Relaxed structures from a DFT study of a free-standing (001) film of 6 cation layers cut from antipolar orthorhombic (Pbca) HfO2; indexed on a 10.0 × 5.2 × 5.0 Å cell, in-plane lattice relaxed, with areas as cut, bare

They can include metastable forms, forms that only their symmetry keeps from distorting, and reference structures, such as a clean host or a free molecule. Many lattices were held, and may come from another functional. Learned potentials proposed many of the starting structures, and made any amorphous part.

A film (24 Hf and 48 O atoms), relaxed in r2SCAN+rVV10 with the lattice free:
72
Lattice="5.2479 0 0 0 9.8867 0 0 0 30.3" pbc="T T F"
O 1.514 2.019 7.015
O 4.137 2.905 7.014
Hf 5.114 1.497 7.974
Hf 2.49 3.429 7.973
O 3.808 0.006 8.766
O 1.184 4.919 8.766
O 3.698 5.087 8.86
O 1.074 9.725 8.86
O 0.98 2.403 9.481
O 3.604 2.522 9.48
Hf 2.415 0.866 10.026
Hf 5.039 4.06 10.027
Hf 2.399 6.02 10.115
Hf 5.023 8.792 10.115
O 0.56 6.98 10.634
O 3.184 7.833 10.632
O 3.994 0.23 11.36
O 1.37 4.697 11.36
O 3.844 5.195 11.398
O 1.22 9.618 11.398
O 1.987 2.015 12.038
O 4.61 2.911 12.037
Hf 0.175 6.076 12.606
Hf 2.8 8.738 12.607
Hf 0.189 1.192 12.663
Hf 2.813 3.734 12.663
O 1.962 6.996 13.204
O 4.586 7.818 13.205
O 3.869 0.231 13.876
O 1.244 4.697 13.876
O 3.998 5.177 13.905
O 1.374 9.637 13.905
O 0.645 2.058 14.572
O 3.269 2.87 14.573
Hf 2.435 6.054 15.115
Hf 5.059 8.76 15.115
Hf 2.435 1.111 15.185
Hf 5.059 3.817 15.185
O 0.645 7.001 15.728
O 3.269 7.814 15.728
O 3.998 0.234 16.395
O 1.374 4.694 16.395
O 3.869 5.174 16.424
O 1.244 9.64 16.424
O 1.962 2.053 17.096
O 4.586 2.875 17.095
Hf 0.189 6.136 17.637
Hf 2.813 8.678 17.637
Hf 0.175 1.133 17.694
Hf 2.8 3.794 17.693
O 1.987 6.959 18.262
O 4.61 7.854 18.263
O 3.844 0.252 18.902
O 1.22 4.675 18.902
O 3.994 5.173 18.94
O 1.37 9.64 18.94
O 0.56 2.037 19.666
O 3.184 2.89 19.668
Hf 2.399 1.078 20.185
Hf 5.023 3.849 20.185
Hf 2.415 5.81 20.274
Hf 5.039 9.003 20.273
O 0.98 7.347 20.82
O 3.604 7.466 20.82
O 3.698 0.144 21.44
O 1.074 4.782 21.44
O 3.809 4.95 21.534
O 1.184 9.863 21.534
Hf 5.114 6.441 22.327
Hf 2.49 8.372 22.327
O 1.514 6.964 23.286
O 4.137 7.849 23.286
